Relaxed structures from a DFT study of the gas-phase insertion MoOCl4 + SiCl2 → MoO(SiCl3)Cl3

They can include metastable forms and fragments. Learned potentials proposed many of the starting structures.

The reactants' complex (6 Cl, 1 Mo, 1 O and 1 Si atoms, singlet), relaxed in ωB97X-D3(BJ):
9
pbc="F F F"
Mo -0.531 -0.624 0.879
Cl -0.406 1.374 1.925
Cl 0.812 -1.623 2.357
Cl -0.198 -2.212 -0.706
Cl -1.317 0.714 -0.999
O -2.008 -1.093 1.379
Cl 1.804 0.314 -0.238
Si 0.798 0.546 -2.204
Cl 1.046 2.605 -2.394

The reactants' complex (6 Cl, 1 Mo, 1 O and 1 Si atoms, singlet), relaxed in ωB97X-D3(BJ):
9
pbc="F F F"
Mo -0.767 -0.743 0.483
Cl -0.702 1.152 1.699
Cl 0.005 -2.038 2.126
Cl -0.229 -2.211 -1.156
Cl -0.884 0.831 -1.394
O -2.368 -1.035 0.552
Cl 1.549 2.999 -0.762
Si 1.52 1.131 -1.688
Cl 1.876 -0.084 0.14
